Relaxed crystal structures

CaNiSi2O6 (C2/c), relaxed in PBE:
{"group": "C2/c", "cell": {"a": 9.882, "b": 8.989, "c": 5.298, "beta": 106.44}, "sites": [["Ca", "4e", 0, 0.2058, 0.25], ["Ni", "4e", 0, 0.5922, 0.25], ["Si", "8f", 0.213, 0.0925, 0.7721], ["O", "8f", 0.1155, 0.4135, 0.142], ["O", "8f", 0.1395, 0.2505, 0.6803], ["O", "8f", 0.1488, 0.0171, 0.0038]]}

NiTa2O6 (P42/mnm), relaxed in PBE:
{"group": "P4_2/mnm", "cell": {"a": 4.783, "c": 9.108}, "sites": [["Ni", "2a", 0, 0, 0], ["Ta", "4e", 0, 0, 0.3306], ["O", "4f", 0.3099, 0.3099, 0], ["O", "8j", 0.2967, 0.2967, 0.326]]}

NiTiO3 (R-3), relaxed in PBE:
{"group": "R-3", "cell": {"a": 5.057, "c": 13.836}, "sites": [["Ni", "6c", 0, 0, 0.3481], ["Ti", "6c", 0, 0, 0.1424], ["O", "18f", 0.3147, 0.0126, 0.2474]]}

La2NiTiO6 (P21/c), relaxed in PBE:
{"group": "P2_1/n", "cell": {"a": 5.562, "b": 5.641, "c": 7.882, "beta": 90.02}, "sites": [["La", "4e", 0.9918, 0.0422, 0.2509], ["Ni", "2b", 0.5, 0, 0], ["Ti", "2c", 0, 0.5, 0], ["O", "4e", 0.0803, 0.4796, 0.2431], ["O", "4e", 0.7173, 0.2971, 0.0413], ["O", "4e", 0.2019, 0.217, 0.9561]]}

Ni2Hf3Ta2O13 (C2/m), relaxed in PBE:
{"group": "C2/m", "cell": {"a": 10.468, "b": 3.987, "c": 12.906, "beta": 99.03}, "sites": [["Hf", "2a", 0, 0, 0], ["Hf", "4i", 0.848, 0, 0.4513], ["Ta", "4i", 0.9778, 0, 0.2421], ["Ni", "4i", 0.6774, 0, 0.1595], ["O", "2b", 0, 0.5, 0], ["O", "4i", 0.3115, 0, 0.4655], ["O", "4i", 0.0289, 0, 0.4024], ["O", "4i", 0.8069, 0, 0.2903], ["O", "4i", 0.5155, 0, 0.2439], ["O", "4i", 0.1237, 0, 0.1487], ["O", "4i", 0.8633, 0, 0.1086]]}

Ni2Ta4O11 (P1), relaxed in PBE:
{"group": "P1", "cell": {"a": 6.076, "b": 6.413, "c": 6.509, "alpha": 72.79, "beta": 96.72, "gamma": 117.97}, "sites": [["Ta", "1a", 0.36, 0, 0], ["Ta", "1a", -0.0072, 0.3301, 0.0458], ["Ta", "1a", 0.6425, 0.6476, 0.0165], ["Ta", "1a", 0.3195, 0.5245, 0.5214], ["Ni", "1a", 0.765, 0.3707, 0.5098], ["Ni", "1a", 0.3639, 0.0086, 0.5339], ["O", "1a", 0.7079, -0.0046, 0.0093], ["O", "1a", -0.0116, 0.7813, 0.0001], ["O", "1a", 0.2036, 0.1848, 0.0892], ["O", "1a", 0.3062, 0.6588, 1.001], ["O", "1a", 0.6534, 0.3268, 0.0387], ["O", "1a", 0.5646, 0.5233, 0.3336], ["O", "1a", 0.3526, 0.84, 0.3391], ["O", "1a", 0.011, 0.3414, 0.3478], ["O", "1a", 0.0365, 0.4281, 0.7176], ["O", "1a", 0.346, 0.1879, 0.7006], ["O", "1a", 0.572, 0.6586, 0.7159]]}

Cu2Ta4O11 (P1), no spin, relaxed in PBE:
{"group": "P1", "cell": {"a": 6.202, "b": 6.515, "c": 6.649, "alpha": 70.76, "beta": 100.8, "gamma": 121.71}, "sites": [["Ta", "1a", 0.36, 0, 0], ["Ta", "1a", -0.0018, 0.3082, 0.037], ["Ta", "1a", 0.6267, 0.6269, 0.0186], ["Ta", "1a", 0.3085, 0.4968, 0.5133], ["Cu", "1a", 0.7951, 0.4444, 0.5165], ["Cu", "1a", 0.3522, -0.0043, 0.5136], ["O", "1a", 0.6955, -0.0188, 0.0061], ["O", "1a", -0.0185, 0.8003, 0.0181], ["O", "1a", 0.2702, 0.2336, 0.0632], ["O", "1a", 0.2773, 0.6594, 0.9773], ["O", "1a", 0.689, 0.3377, 0.0288], ["O", "1a", 0.5712, 0.5342, 0.3336], ["O", "1a", 0.3507, 0.8214, 0.3353], ["O", "1a", 0.0433, 0.2874, 0.3327], ["O", "1a", 0.035, 0.3881, 0.7021], ["O", "1a", 0.3393, 0.1554, 0.6971], ["O", "1a", 0.5597, 0.6496, 0.7188]]}

NiTa2O6 (Immm), relaxed in PBE:
{"group": "Immm", "cell": {"a": 7.597, "b": 7.653, "c": 7.546}, "sites": [["Ta", "8k", 0.25, 0.25, 0.25], ["Ni", "2d", 0.5, 0, 0.5], ["Ni", "2c", 0.5, 0.5, 0], ["O", "8l", 0, 0.3108, 0.1871], ["O", "8m", 0.1834, 0, 0.3063], ["O", "8n", 0.2986, 0.2021, 0]]}

NiTa2O6 (Immm), no spin, relaxed in PBE:
{"group": "Immm", "cell": {"a": 7.629, "b": 7.554, "c": 7.406}, "sites": [["Ta", "8k", 0.25, 0.25, 0.25], ["Ni", "2d", 0.5, 0, 0.5], ["Ni", "2c", 0.5, 0.5, 0], ["O", "8l", 0, 0.3219, 0.1848], ["O", "8m", 0.17, 0, 0.3123], ["O", "8n", 0.2894, 0.1857, 0]]}

SrNiO2 (Cmcm), relaxed in PBE:
{"group": "Cmcm", "cell": {"a": 3.722, "b": 16.291, "c": 3.765}, "sites": [["Sr", "4c", 0, 0.3331, 0.25], ["Ni", "4c", 0, 0.064, 0.25], ["O", "4c", 0, 0.1801, 0.25], ["O", "4c", 0, 0.9481, 0.25]]}

Ni2Hf3Ta2O13 (Pmm2), relaxed in PBE:
{"group": "Pmm2", "cell": {"a": 3.944, "b": 3.921, "c": 18.427}, "sites": [["Ta", "1a", 0, 0, 0.106], ["Ta", "1a", 0, 0, 0.8979], ["Hf", "1c", 0.5, 0, 0.2518], ["Hf", "1d", 0.5, 0.5, 0.6032], ["Hf", "1b", 0, 0.5, 0.7505], ["Ni", "1d", 0.5, 0.5, 0.3806], ["Ni", "1c", 0.5, 0, 0.474], ["O", "1a", 0, 0, 0.0018], ["O", "1b", 0, 0.5, 0.1062], ["O", "1c", 0.5, 0, 0.1329], ["O", "1a", 0, 0, 0.2215], ["O", "1d", 0.5, 0.5, 0.2801], ["O", "1c", 0.5, 0, 0.3715], ["O", "1d", 0.5, 0.5, 0.4828], ["O", "1c", 0.5, 0, 0.5749], ["O", "1b", 0, 0.5, 0.6341], ["O", "1d", 0.5, 0.5, 0.7194], ["O", "1a", 0, 0, 0.7812], ["O", "1b", 0, 0.5, 0.8708], ["O", "1c", 0.5, 0, 0.897]]}

Ni2Hf2Ta3O13 (Pm), relaxed in PBE:
{"group": "Pm", "cell": {"a": 3.924, "b": 3.96, "c": 18.013, "beta": 88.64}, "sites": [["Ta", "1a", 0.963, 0, 0.1083], ["Ta", "1a", 0.0182, 0, 0.8953], ["Hf", "1a", 0.449, 0, 0.2586], ["Ta", "1b", 0.5155, 0.5, 0.5959], ["Hf", "1b", -0.002, 0.5, 0.7469], ["Ni", "1b", 0.4701, 0.5, 0.3845], ["Ni", "1a", 0.5155, 0, 0.4867], ["O", "1a", -0.0191, 0, -0.0003], ["O", "1b", 0.9617, 0.5, 0.1054], ["O", "1a", 0.4598, 0, 0.1341], ["O", "1a", 0.9497, 0, 0.2244], ["O", "1b", 0.4185, 0.5, 0.2827], ["O", "1a", 0.4876, 0, 0.3769], ["O", "1b", 0.52, 0.5, 0.4884], ["O", "1a", 0.5166, 0, 0.5975], ["O", "1b", 0.0125, 0.5, 0.6218], ["O", "1b", 0.5021, 0.5, 0.713], ["O", "1a", -0.0005, 0, 0.7744], ["O", "1b", -0.0012, 0.5, 0.8664], ["O", "1a", 0.4973, 0, 0.8912]]}

Ni2Hf3Ta2O13 (Pm), relaxed in PBE:
{"group": "Pm", "cell": {"a": 3.961, "b": 3.925, "c": 18.333, "beta": 88.55}, "sites": [["Ta", "1a", 0.006, 0, 0.1037], ["Ta", "1a", 0.0718, 0, 0.8952], ["Hf", "1b", 0.1236, 0.5, 0.4518], ["Hf", "1b", 0.6069, 0.5, 0.5995], ["Hf", "1a", 0.5887, 0, 0.749], ["Ni", "1b", 0.054, 0.5, 0.229], ["Ni", "1a", 0.0904, 0, 0.3235], ["O", "1a", 0.0517, 0, -0.0002], ["O", "1a", 0.5368, 0, 0.105], ["O", "1b", 1.0376, 0.5, 0.1265], ["O", "1a", 0.0357, 0, 0.2223], ["O", "1b", 0.0826, 0.5, 0.3318], ["O", "1a", 0.1466, 0, 0.4238], ["O", "1b", 0.6216, 0.5, 0.4824], ["O", "1b", 0.1106, 0.5, 0.569], ["O", "1a", 0.6038, 0, 0.631], ["O", "1b", 0.5917, 0.5, 0.7179], ["O", "1a", 0.0851, 0, 0.7787], ["O", "1a", 0.5753, 0, 0.8691], ["O", "1b", 0.0742, 0.5, 0.8945]]}

Ni2Zr3Ta2O13 (Cm), relaxed in PBE:
{"group": "Cm", "cell": {"a": 34.195, "b": 3.947, "c": 3.964, "beta": 89.98}, "sites": [["Ta", "2a", 0.0572, 0, 0.032], ["Ta", "2a", 0.9454, 0, 0.0307], ["Zr", "2a", 0.6361, 0, -0.0244], ["Zr", "2a", 0.2862, 0, 0.4767], ["Zr", "2a", 0.3665, 0, -0.0249], ["Ni", "2a", 0.7109, 0, 0.4768], ["Ni", "2a", 0.211, 0, -0.023], ["O", "2a", 0.0013, 0, -0.0068], ["O", "2a", 0.0582, 0, 0.4989], ["O", "2a", 0.571, 0, -0.0014], ["O", "2a", 0.1191, 0, -0.0167], ["O", "2a", 0.6532, 0, 0.4768], ["O", "2a", 0.703, 0, -0.0231], ["O", "2a", 0.2188, 0, 0.477], ["O", "2a", 0.769, 0, 0.4768], ["O", "2a", 0.3033, 0, -0.0233], ["O", "2a", 0.3495, 0, 0.4766], ["O", "2a", 0.883, 0, -0.0156], ["O", "2a", 0.432, 0, -0.0026], ["O", "2a", 0.9439, 0, 0.4981]]}
